Relaxed point defects in NaAuBiIn3 (Cmcm)

Each is one defect in a periodic cell, named by the atoms that it adds and removes. Nearby atoms may have rearranged, and its site needn't be the most stable one. Unless it was free, the lattice is the bulk crystal's, which may come from another functional.

One interstitial H atom (Au6Bi6HIn18Na6), relaxed in r2SCAN with the lattice free:
37
Lattice="-0.0065 -0.2903 8.0326 6.9908 -9.2572 8.3383 6.4934 8.286 7.7048" pbc="T T T"
Na 1.913 1.904 5.935
Au 4.445 4.394 5.889
In 2.231 -1.525 5.988
In 4.611 -3.662 7.814
Bi 4.763 -0.483 7.983
In 4.343 2.753 8.213
In 6.861 -5.647 8.544
Au 6.621 3.288 9.898
In 6.706 0.513 10.042
In 2.195 0.711 9.987
Au 4.618 -5.318 10.167
Na 2.36 -2.76 10.208
Na 6.863 -2.801 10.233
In 8.911 2.52 11.485
In 4.343 2.66 11.509
In 6.885 -6.127 11.805
Bi 4.147 -0.55 12.016
Bi 8.786 -0.637 11.955
In 6.686 4.795 12.28
In 9.235 -3.955 12.56
In 4.638 -3.832 12.571
Na 6.562 1.557 13.814
Au 8.927 3.923 13.906
In 11.348 -2.037 14.045
In 6.774 -1.719 13.954
Na 11.241 1.383 13.954
Au 6.93 -4.467 14.117
In 6.671 4.537 15.587
H 6.87 -7.509 15.671
In 9.201 -4.088 15.833
Bi 6.745 7.547 15.866
Bi 9.283 -0.9 16.004
In 8.872 2.323 16.257
In 11.265 0.155 18.034
Au 9.133 -5.731 18.188
Na 11.435 -3.309 18.218
Bi 13.216 -1.081 20.051
